Relaxed structures: I41md TaAs(001) on Pnma CaTiO3(010)

5 cells of TaAs(001) on 2 of CaTiO3(010), with [120] along [101]; the film is strained by +0.2% and −1.3% in the plane and +0.7% along its normal. The learned potential PET-MAD placed the film on the substrate, for up to three pairs of terminations. DFT then relaxed up to 6 Å on each side of the interface, with the rest of the substrate held and the rest of the film rigid, and the same atoms of each slab alone.

The interface (20 As, 20 Ca, 60 O, 20 Ta and 20 Ti atoms), relaxed in r2SCAN+rVV10:
140
Lattice="5.3625 5.4441 0 -5.3625 5.4441 0 0 0 43.2" pbc="T T F"
O -2.336 2.587 7.078
O -0.342 5.307 7.078
O 5.021 5.307 7.078
O -2.336 8.031 7.078
Ca -0.086 2.984 7.288
Ca -2.589 5.703 7.287
Ca 2.774 5.703 7.287
Ca -0.086 8.428 7.288
O 1.096 1.595 8.694
O -3.775 4.319 8.694
O 1.587 4.319 8.694
O 1.096 7.04 8.694
Ti 0.003 0.055 8.93
Ti -2.681 2.776 8.929
Ti 2.682 2.776 8.929
Ti 0.003 5.499 8.93
O -1.092 3.814 9.241
O -1.587 6.536 9.242
O 3.775 6.536 9.242
O -1.092 9.259 9.241
Ca -0.026 2.506 10.914
O 2.286 2.821 10.889
Ca -2.654 5.226 10.915
Ca 2.708 5.226 10.915
O -4.966 5.543 10.889
O 0.396 5.543 10.889
Ca -0.026 7.95 10.914
O 2.286 8.265 10.889
O -1.122 3.865 12.472
O -1.559 6.587 12.472
O 3.803 6.587 12.472
O -1.122 9.309 12.472
Ti 0 0 12.776
Ti -2.681 2.722 12.776
Ti 2.681 2.722 12.776
Ti 0 5.444 12.776
O 1.122 1.579 13.08
O -3.803 4.302 13.08
O 1.559 4.302 13.08
O 1.122 7.024 13.08
O -2.273 2.623 14.681
Ca 0.044 2.947 14.681
O -0.408 5.345 14.681
O 4.954 5.345 14.681
Ca -2.725 5.669 14.681
Ca 2.637 5.669 14.681
O -2.273 8.067 14.681
Ca 0.044 8.391 14.681
O 1.122 1.579 16.282
O -3.803 4.302 16.282
O 1.559 4.302 16.282
O 1.122 7.024 16.282
Ti 0 0 16.586
Ti -2.681 2.722 16.586
Ti 2.681 2.722 16.586
Ti 0 5.444 16.586
O -1.122 3.865 16.89
O -1.559 6.587 16.89
O 3.803 6.587 16.89
O -1.122 9.309 16.89
Ca -0.044 2.497 18.491
O 2.273 2.821 18.491
Ca -2.637 5.219 18.491
Ca 2.725 5.219 18.491
O -4.954 5.543 18.491
O 0.408 5.543 18.491
Ca -0.044 7.941 18.491
O 2.273 8.265 18.491
O -1.582 6.586 20.045
O -1.139 9.351 19.99
O -1.119 3.858 20.169
O 3.822 6.581 20.204
Ti -2.684 2.725 20.43
Ti 2.646 2.722 20.368
Ti 0.006 5.492 20.389
Ti -0.005 10.8 20.369
O -3.762 4.327 20.639
O 1.092 7.053 20.637
O 1.133 1.599 20.723
O 1.557 4.328 20.692
Ca -0.115 3.058 22.216
Ca -2.723 5.723 22.18
O -2.084 8.119 22.22
O -0.448 5.553 22.3
Ca 2.747 5.646 22.269
O -0.309 10.48 22.336
O -2.485 2.591 22.392
Ca 0.24 8.19 22.441
O 1.099 1.584 23.559
O 1.435 4.322 23.626
Ti 2.472 2.917 23.898
Ti -5.13 5.532 24.081
O -3.714 4.216 24.327
Ti -0.301 5.544 24.276
O -0.892 3.632 24.436
O 3.884 6.297 24.438
O 1.092 6.914 24.387
O -1.863 6.586 24.508
Ti 2.811 7.949 24.535
O -1.507 9.179 24.967
Ta -0.117 3.457 26.31
Ta -3.405 4.429 26.403
Ta 4.103 5.381 26.354
Ta -2.064 7.687 26.384
Ta 0.991 6.557 26.474
As 0.944 1.217 27.185
As -2.209 2.258 27.285
As 2.005 4.385 27.388
As -1.203 5.472 27.382
As -0.023 8.73 27.438
Ta 1.543 2.732 29.284
Ta -1.696 3.841 29.299
Ta -4.899 4.999 29.26
Ta 2.617 6.058 29.282
Ta -0.616 7.11 29.335
As -0.605 1.692 30.274
As 3.682 3.871 30.281
As 0.465 4.93 30.278
As -2.768 6.018 30.286
As 1.531 8.224 30.283
Ta 0.999 1.138 32.241
Ta 2.071 4.404 32.241
Ta -1.146 5.493 32.241
Ta 3.144 7.671 32.241
Ta -0.074 8.76 32.241
As -0.074 3.315 33.229
As -3.291 4.404 33.229
As 4.216 5.493 33.229
As 0.999 6.582 33.229
As -2.219 7.671 33.229
Ta -0.611 1.681 35.231
Ta 3.679 3.859 35.231
Ta 0.461 4.947 35.231
Ta -2.756 6.036 35.231
Ta 1.534 8.214 35.231
As 1.532 2.77 36.201
As -1.686 3.859 36.201
As 2.604 6.037 36.201
As -0.613 7.125 36.201
As 0.459 10.392 36.201

The strained slab of I41md TaAs(001) alone (20 As and 20 Ta atoms), relaxed in r2SCAN+rVV10:
40
Lattice="5.3625 5.4441 0 -5.3625 5.4441 0 0 0 23.04" pbc="T T F"
Ta -0.074 3.306 6.64
Ta -3.293 4.394 6.63
Ta 4.219 5.482 6.635
Ta 0.994 6.569 6.636
Ta -2.216 7.66 6.63
As 1.001 1.127 7.36
As 2.074 4.393 7.358
As -1.15 5.483 7.363
As 3.141 7.659 7.356
As -0.073 8.748 7.364
Ta 1.535 2.761 9.36
Ta -1.683 3.849 9.36
Ta 2.607 6.027 9.359
Ta -0.611 7.116 9.363
Ta 0.462 10.382 9.362
As -0.611 1.671 10.348
As 3.679 3.849 10.348
As 0.462 4.938 10.348
As -2.756 6.027 10.349
As 1.535 8.204 10.348
Ta 0.998 1.126 12.308
Ta 2.07 4.393 12.308
Ta -1.147 5.481 12.308
Ta 3.143 7.659 12.308
Ta -0.075 8.748 12.308
As -0.075 3.304 13.296
As -3.292 4.392 13.296
As 4.215 5.481 13.296
As 0.998 6.57 13.296
As -2.22 7.659 13.296
Ta -0.612 1.669 15.298
Ta 3.678 3.847 15.298
Ta 0.461 4.936 15.298
Ta -2.757 6.025 15.298
Ta 1.533 8.202 15.298
As 1.531 2.758 16.268
As -1.686 3.847 16.268
As 2.604 6.025 16.268
As -0.614 7.114 16.268
As 0.459 10.38 16.268

The interface (20 As, 20 Ca, 60 O, 20 Ta and 20 Ti atoms), relaxed in r2SCAN+rVV10:
140
Lattice="5.3625 5.4441 0 -5.3625 5.4441 0 0 0 43.2" pbc="T T F"
O -1.165 3.883 6.954
O -1.513 6.605 6.957
O 3.849 6.605 6.957
O -1.165 9.327 6.954
Ti -2.58 2.813 7.313
Ti -0.1 5.534 7.312
Ti 5.262 5.534 7.312
Ti -2.58 8.257 7.313
O 1.205 1.425 7.478
O -3.884 4.148 7.48
O 1.479 4.148 7.48
O 1.205 6.869 7.478
Ca 0.092 2.899 8.982
Ca -2.771 5.622 8.981
Ca 2.592 5.622 8.981
Ca 0.092 8.343 8.982
O -2.247 2.633 9.118
O -0.431 5.353 9.118
O 4.931 5.353 9.118
O -2.247 8.077 9.118
O 1.131 1.59 10.694
O -3.81 4.312 10.695
O 1.552 4.312 10.695
O 1.131 7.034 10.694
Ti 0.013 5.375 11.035
Ti -2.694 8.098 11.034
Ti 2.668 8.098 11.034
Ti 0.013 10.819 11.035
O -1.13 3.894 11.337
O -1.549 6.616 11.337
O 3.813 6.616 11.337
O -1.13 9.338 11.337
Ca -0.044 2.497 12.904
O 2.273 2.821 12.904
Ca -2.637 5.219 12.904
Ca 2.725 5.219 12.904
O -4.954 5.543 12.904
O 0.408 5.543 12.904
Ca -0.044 7.941 12.904
O 2.273 8.265 12.904
O -1.122 3.865 14.505
O -1.559 6.587 14.505
O 3.803 6.587 14.505
O -1.122 9.309 14.505
Ti 0 0 14.809
Ti -2.681 2.722 14.809
Ti 2.681 2.722 14.809
Ti 0 5.444 14.809
O 1.122 1.579 15.113
O -3.803 4.302 15.113
O 1.559 4.302 15.113
O 1.122 7.024 15.113
O -2.273 2.623 16.714
Ca 0.044 2.947 16.714
O -0.408 5.345 16.714
O 4.954 5.345 16.714
Ca -2.725 5.669 16.714
Ca 2.637 5.669 16.714
O -2.273 8.067 16.714
Ca 0.044 8.391 16.714
O 1.122 1.579 18.315
O -3.803 4.302 18.315
O 1.559 4.302 18.315
O 1.122 7.024 18.315
Ti 0 0 18.619
Ti -2.681 2.722 18.619
Ti 2.681 2.722 18.619
Ti 0 5.444 18.619
O -1.122 3.865 18.923
O -1.559 6.587 18.923
O 3.803 6.587 18.923
O -1.122 9.309 18.923
Ca 2.648 5.279 20.429
Ca -0.006 2.495 20.499
O 2.379 2.866 20.538
Ca -2.576 5.187 20.496
O -4.913 5.463 20.544
Ca -0.109 7.965 20.504
O 0.309 5.593 20.568
O 2.238 8.193 20.571
O 3.869 6.578 22.139
O -1.157 3.822 22.179
O -1.542 6.666 22.31
Ti 2.634 2.804 22.413
Ti -0.047 5.43 22.444
Ti -5.229 5.454 22.398
Ti 2.667 8.088 22.39
O -1.117 9.386 22.446
O 1.159 1.606 22.576
O 1.456 4.296 22.568
O -3.74 4.226 22.787
O 1.136 6.936 22.877
Ca 2.861 5.413 23.882
Ca -0.048 2.75 24.146
Ca -2.769 5.888 24.116
Ca 0.12 8.485 24.215
O 2.563 3.015 24.551
O -0.724 4.997 24.604
O -5.143 5.598 24.554
O 3.145 7.554 24.668
Ta 2.221 3.637 26.461
Ta -1.007 4.803 26.529
Ta 3.059 6.907 26.518
Ta -4.654 5.555 26.551
Ta -0.139 7.953 27.193
As -0.047 2.517 27.401
As -2.433 6.761 27.4
As -3.2 3.666 27.5
As 1.068 5.714 27.577
As 4.064 4.77 27.708
Ta -0.649 0.956 29.529
Ta 0.475 4.101 29.489
Ta -2.766 5.25 29.49
Ta 1.528 7.457 29.538
Ta -1.701 8.465 29.555
As 1.516 1.96 30.51
As -1.685 3.099 30.51
As 2.586 5.247 30.524
As -0.617 6.299 30.513
As 0.446 9.626 30.518
Ta -0.088 2.519 32.478
Ta -3.306 3.608 32.478
Ta 4.202 4.697 32.478
Ta 0.984 5.786 32.478
Ta -2.233 6.874 32.478
As 2.057 3.608 33.466
As -1.161 4.696 33.466
As -4.378 5.785 33.466
As 3.129 6.874 33.466
As -0.088 7.963 33.466
Ta 1.519 1.974 35.468
Ta -1.698 3.062 35.468
Ta 2.592 5.24 35.468
Ta -0.626 6.329 35.468
Ta 0.447 9.595 35.468
As -0.628 0.885 36.438
As 0.445 4.151 36.438
As -2.773 5.24 36.438
As 1.517 7.418 36.438
As -1.7 8.507 36.438
